Relaxed structures: Fm-3m HfN(100) on Pm-3m ZrIr3(100)

8 cells of HfN(100) on 5 of ZrIr3(100), with [010] along [012]; the film is strained by −2.4% and −2.4% in the plane and +0.9% along its normal. The learned potential PET-MAD placed the film on the substrate, for up to three pairs of terminations. DFT then relaxed up to 6 Å on each side of the interface, with the rest of the substrate held and the rest of the film rigid, and the same atoms of each slab alone.

The interface (48 Hf, 45 Ir, 48 N and 15 Zr atoms), relaxed in r2SCAN+rVV10:
156
Lattice="3.9427 7.8855 0 -7.8855 3.9427 0 0 0 38.4" pbc="T T F"
Zr -7.881 3.942 7.223
Zr -3.939 3.942 7.223
Zr 0.004 3.942 7.223
Zr -3.939 7.885 7.223
Zr 0.004 7.885 7.223
Ir -1.968 1.968 7.273
Ir -5.911 5.911 7.273
Ir -1.968 5.911 7.273
Ir 1.975 5.911 7.273
Ir -1.968 9.854 7.273
Ir -3.939 1.969 9.165
Ir 0.003 1.969 9.165
Ir -5.912 3.942 9.165
Ir -1.969 3.942 9.165
Ir -3.939 5.912 9.165
Ir 0.003 5.912 9.165
Ir -5.912 7.885 9.165
Ir -1.969 7.885 9.165
Ir 1.973 7.885 9.165
Ir -3.939 9.854 9.165
Ir -1.972 1.971 11.14
Ir -5.915 5.913 11.14
Ir -1.972 5.913 11.14
Ir 1.971 5.913 11.14
Ir -1.972 9.856 11.14
Zr -0.002 0.001 11.182
Zr -3.945 3.943 11.182
Zr -0.002 3.943 11.182
Zr -3.945 7.886 11.182
Zr -0.002 7.886 11.182
Ir -3.943 1.971 13.112
Ir -0.009 1.979 13.127
Ir -1.965 3.942 13.129
Ir 1.971 3.942 13.112
Ir -5.906 3.951 13.127
Ir -3.943 5.906 13.128
Ir 0 5.921 13.129
Ir -1.979 7.885 13.128
Ir 1.963 7.877 13.127
Ir -3.935 9.848 13.127
Zr 0 0.001 15.014
Zr -3.933 3.89 15.064
Zr 0.052 3.951 15.064
Ir -1.971 5.914 15.108
Zr -3.994 7.874 15.064
Zr -0.01 7.936 15.064
Ir -2.021 1.962 15.152
Ir 1.98 5.863 15.152
Ir -5.923 5.963 15.151
Ir -1.921 9.865 15.151
Ir -0.053 1.922 16.974
Ir -5.962 3.995 16.972
Ir -1.869 3.973 16.981
Ir -3.912 5.81 16.983
Ir -0.031 6.015 16.982
Ir 2.019 7.83 16.973
Ir -2.074 7.853 16.984
Ir -3.888 9.903 16.971
Ir -3.94 1.969 17.367
Ir -5.91 7.887 17.367
Hf -1.907 1.014 19.34
Hf -2.991 3.989 19.294
Hf -0.043 4.868 19.287
Hf -6.845 5.853 19.335
Hf 2.933 5.952 19.34
Hf -3.869 6.938 19.292
Hf -0.921 7.815 19.285
Hf -2.006 10.792 19.335
N -5.899 7.873 19.688
N 0.015 9.845 19.688
N -0.977 2.943 19.826
N -4.916 4.922 19.826
N 1.004 6.881 19.826
N -2.936 8.863 19.825
N -3.928 11.818 19.844
N -1.956 5.903 19.859
Hf -0.973 2.947 21.939
N -2.948 3.925 21.919
Hf -4.911 4.919 21.939
N 0.021 4.911 21.921
N -6.882 5.909 21.914
N -3.933 6.894 21.919
Hf 0.999 6.885 21.939
Hf -5.899 7.873 21.897
N -0.964 7.88 21.921
Hf -2.939 8.857 21.938
N 1.98 8.861 21.914
N -4.915 9.839 21.914
Hf 0.015 9.845 21.897
N -1.95 10.829 21.914
Hf -1.956 5.902 21.953
Hf -3.927 11.817 21.961
N -0.971 2.946 24.298
Hf -2.942 3.932 24.258
N -4.912 4.917 24.298
Hf 0.015 4.916 24.259
Hf -6.884 5.901 24.256
N -1.955 5.902 24.318
Hf -3.926 6.888 24.258
N 1.001 6.887 24.298
N -5.898 7.873 24.254
Hf -0.969 7.872 24.259
N -2.94 8.858 24.298
Hf 1.988 8.859 24.255
Hf -4.912 9.846 24.255
N 0.016 9.845 24.254
Hf -1.956 10.831 24.255
N -3.927 11.816 24.318
Hf -0.97 2.945 26.554
N -2.941 3.931 26.554
Hf -4.912 4.916 26.554
N 0.016 4.916 26.554
N -6.884 5.902 26.554
Hf -1.955 5.902 26.554
N -3.927 6.888 26.554
Hf 1.002 6.888 26.554
Hf -5.898 7.873 26.554
N -0.97 7.873 26.554
Hf -2.941 8.859 26.554
N 1.987 8.859 26.554
N -4.912 9.845 26.554
Hf 0.016 9.845 26.554
N -1.955 10.831 26.554
Hf -3.927 11.816 26.554
N -0.967 2.945 28.833
Hf -2.94 3.93 28.824
N -4.91 4.916 28.833
Hf 0.017 4.915 28.824
Hf -6.883 5.901 28.824
N -1.953 5.902 28.833
Hf -3.926 6.887 28.824
N 1.004 6.887 28.833
N -5.896 7.873 28.833
Hf -0.969 7.872 28.824
N -2.939 8.859 28.833
Hf 1.989 8.858 28.824
Hf -4.911 9.844 28.824
N 0.018 9.844 28.833
Hf -1.954 10.829 28.824
N -3.924 11.816 28.833
Hf -0.965 2.946 30.998
Hf -4.908 4.917 30.998
Hf -1.95 5.902 30.998
Hf 1.007 6.888 30.998
Hf -5.893 7.874 30.998
Hf -2.936 8.86 30.998
Hf 0.021 9.845 30.998
Hf -3.922 11.817 30.998
N -1.95 0.975 31.226
N -5.893 2.946 31.226
N -2.936 3.932 31.226
N 0.022 4.917 31.226
N -6.878 5.903 31.226
N -3.921 6.889 31.226
N -0.964 7.874 31.226
N -4.907 9.846 31.226

The strained slab of Fm-3m HfN(100) alone (48 Hf and 48 N atoms), relaxed in r2SCAN+rVV10:
96
Lattice="3.9427 7.8855 0 -7.8855 3.9427 0 0 0 25.6" pbc="T T F"
N -0.969 2.943 7.043
N -4.911 4.914 7.043
N -1.954 5.9 7.043
N 1.003 6.886 7.043
N -5.897 7.871 7.043
N -2.94 8.857 7.043
N 0.017 9.843 7.043
N -3.926 11.814 7.043
Hf -2.94 3.929 7.12
Hf 0.017 4.914 7.12
Hf -6.883 5.9 7.12
Hf -3.926 6.886 7.12
Hf -0.969 7.871 7.12
Hf 1.989 8.857 7.12
Hf -4.911 9.842 7.12
Hf -1.954 10.828 7.12
N -2.939 3.929 9.192
N 0.018 4.914 9.192
N -6.882 5.9 9.192
N -3.925 6.886 9.192
N -0.968 7.871 9.192
N 1.989 8.857 9.192
N -4.911 9.843 9.192
N -1.954 10.829 9.192
Hf -0.968 2.943 9.453
Hf -4.911 4.914 9.454
Hf -1.954 5.9 9.453
Hf 1.003 6.886 9.453
Hf -5.896 7.871 9.453
Hf -2.939 8.857 9.453
Hf 0.018 9.843 9.453
Hf -3.925 11.814 9.453
Hf -2.938 3.929 11.57
Hf 0.019 4.915 11.57
Hf -6.881 5.901 11.57
Hf -3.924 6.886 11.57
Hf -0.967 7.872 11.57
Hf 1.99 8.858 11.57
Hf -4.909 9.843 11.57
Hf -1.952 10.829 11.57
N -0.967 2.944 11.768
N -4.909 4.915 11.768
N -1.952 5.901 11.768
N 1.005 6.886 11.768
N -5.895 7.872 11.768
N -2.938 8.858 11.768
N 0.019 9.844 11.768
N -3.924 11.815 11.768
Hf -0.966 2.945 13.933
N -2.937 3.93 13.933
Hf -4.909 4.916 13.933
N 0.02 4.916 13.933
N -6.88 5.902 13.933
Hf -1.952 5.902 13.933
N -3.923 6.887 13.933
Hf 1.005 6.887 13.933
Hf -5.894 7.873 13.933
N -0.966 7.873 13.933
Hf -2.937 8.859 13.933
N 1.991 8.859 13.933
N -4.909 9.844 13.933
Hf 0.02 9.844 13.933
N -1.952 10.83 13.933
Hf -3.923 11.816 13.933
N -0.964 2.944 16.212
Hf -2.936 3.929 16.203
N -4.906 4.915 16.212
Hf 0.021 4.915 16.203
Hf -6.879 5.901 16.203
N -1.949 5.901 16.212
Hf -3.922 6.886 16.203
N 1.008 6.887 16.212
N -5.892 7.873 16.212
Hf -0.965 7.872 16.203
N -2.935 8.858 16.212
Hf 1.992 8.858 16.203
Hf -4.908 9.843 16.203
N 0.022 9.844 16.212
Hf -1.95 10.829 16.203
N -3.921 11.815 16.212
Hf -3.918 1.959 18.377
Hf -0.961 2.945 18.377
Hf -7.861 3.931 18.377
Hf -4.904 4.916 18.377
Hf -1.947 5.902 18.377
Hf 1.01 6.888 18.377
Hf -5.889 7.874 18.377
Hf -2.932 8.859 18.377
N -1.946 0.974 18.605
N -5.889 2.946 18.605
N -2.932 3.931 18.605
N 0.025 4.917 18.605
N -6.875 5.903 18.605
N -3.917 6.888 18.605
N -0.96 7.874 18.605
N -4.903 9.845 18.605

The interface (48 Hf, 45 Ir, 48 N and 15 Zr atoms), relaxed in r2SCAN+rVV10:
156
Lattice="3.9427 7.8855 0 -7.8855 3.9427 0 0 0 38.4" pbc="T T F"
Ir -3.94 1.973 7.126
Ir 0.003 1.973 7.126
Ir -5.91 3.937 7.126
Ir -1.967 3.937 7.126
Ir -3.939 5.916 7.126
Ir 0.003 5.916 7.126
Ir -5.91 7.88 7.126
Ir -1.967 7.88 7.126
Ir 1.976 7.88 7.126
Ir -3.94 9.859 7.126
Ir -1.97 1.97 8.969
Zr -7.883 3.945 9.008
Zr -3.94 3.945 9.008
Zr 0.003 3.945 9.008
Ir -5.913 5.913 8.969
Ir -1.97 5.913 8.969
Ir 1.973 5.913 8.969
Zr -3.94 7.887 9.008
Zr 0.003 7.887 9.008
Ir -1.97 9.856 8.969
Ir -3.941 1.971 10.969
Ir 0.002 1.971 10.969
Ir -5.913 3.941 10.969
Ir -1.97 3.941 10.969
Ir -3.941 5.914 10.969
Ir 0.002 5.914 10.969
Ir -5.913 7.884 10.969
Ir -1.97 7.884 10.969
Ir 1.973 7.884 10.969
Ir -3.941 9.856 10.969
Ir -1.973 1.969 12.919
Zr -7.88 3.944 12.932
Zr -3.939 3.939 12.931
Zr 0.002 3.942 12.913
Ir -5.911 5.909 12.919
Ir -1.97 5.917 12.92
Ir 1.977 5.915 12.92
Zr -3.942 7.888 12.931
Zr -0.001 7.884 12.931
Ir -1.968 9.856 12.909
Ir 0.011 1.992 14.911
Ir -5.891 3.926 14.934
Ir -1.947 3.933 14.911
Ir 1.954 3.95 14.911
Ir -3.94 5.914 14.916
Ir -0.005 5.893 14.911
Ir -1.988 7.904 14.934
Ir 1.972 7.886 14.916
Ir -0.015 9.837 14.935
Ir -3.922 9.876 14.933
Ir -1.923 1.918 16.85
Zr -3.88 3.879 16.78
Zr -7.822 3.999 16.777
Ir -2.021 5.87 16.844
Ir -5.856 5.959 16.85
Ir 1.931 5.969 16.843
Zr -0.064 7.826 16.786
Zr -3.995 7.95 16.782
Zr 0.007 3.946 16.909
Ir -1.968 9.857 17.034
Hf -1.019 1.953 19.358
Hf -1.983 5 19.356
Hf 1.066 5.958 19.357
Hf -5.863 6.858 19.359
Hf -5.017 3.979 19.618
Hf -2.822 7.882 19.604
Hf 0.044 8.998 19.606
Hf -3.938 10.746 19.616
N 0.02 3.957 19.657
N -2.969 3.051 19.823
N -6.955 4.909 19.828
N -0.883 6.95 19.818
N -4.871 8.807 19.823
N -3.921 5.93 19.915
N 1.995 7.899 19.915
N -1.947 9.873 19.939
Hf 0.023 3.958 21.937
N -0.975 2 21.964
Hf -2.922 3.003 22.025
N -4.922 3.965 21.959
Hf -6.907 4.956 22.027
N -1.935 4.956 21.963
Hf -3.918 5.931 22.034
N 1.021 5.916 21.963
N -5.904 6.904 21.964
Hf -0.931 6.904 22.023
N -2.916 7.895 21.958
Hf 1.995 7.901 22.034
Hf -4.917 8.855 22.025
N 0.03 8.904 21.958
N -3.925 10.841 21.959
Hf -1.947 9.872 22.083
Hf -0.962 1.992 24.303
Hf -4.908 3.961 24.3
N 0.024 3.959 24.339
Hf -1.942 4.944 24.303
Hf 1.01 5.925 24.303
Hf -5.895 6.916 24.303
Hf -2.928 7.899 24.3
Hf 0.027 8.891 24.3
Hf -3.92 10.854 24.3
N -2.927 2.976 24.386
N -6.879 4.951 24.387
N -3.918 5.93 24.405
N -0.958 6.909 24.384
N 1.996 7.901 24.405
N -4.91 8.884 24.386
N -1.946 9.873 24.41
N -0.961 1.988 26.62
Hf -2.933 2.973 26.62
N -4.904 3.959 26.62
Hf 0.024 3.959 26.62
Hf -6.876 4.945 26.62
N -1.947 4.945 26.62
Hf -3.918 5.93 26.62
N 1.01 5.93 26.62
N -5.89 6.916 26.62
Hf -0.961 6.916 26.62
N -2.933 7.902 26.62
Hf 1.996 7.902 26.62
Hf -4.904 8.887 26.62
N 0.024 8.887 26.62
Hf -1.947 9.873 26.62
N -3.918 10.859 26.62
Hf -0.96 1.987 28.89
N -2.93 2.973 28.899
Hf -4.903 3.958 28.89
N 0.027 3.958 28.899
N -6.873 4.944 28.899
Hf -1.946 4.944 28.89
N -3.916 5.93 28.899
Hf 1.011 5.929 28.89
Hf -5.889 6.915 28.89
N -0.959 6.915 28.899
Hf -2.932 7.901 28.89
N 1.998 7.901 28.899
N -4.902 8.887 28.899
Hf 0.025 8.886 28.89
N -1.945 9.873 28.899
Hf -3.917 10.858 28.89
Hf -2.928 2.974 31.064
Hf 0.029 3.959 31.064
Hf -6.871 4.945 31.064
Hf -3.914 5.931 31.064
Hf -0.957 6.916 31.064
Hf 2.001 7.902 31.064
Hf -4.899 8.888 31.064
Hf -1.942 9.873 31.064
N -0.956 1.988 31.292
N -4.899 3.96 31.292
N -1.942 4.946 31.292
N 1.016 5.931 31.292
N -5.884 6.917 31.292
N -2.927 7.903 31.292
N 0.03 8.888 31.292
N -3.913 10.86 31.292
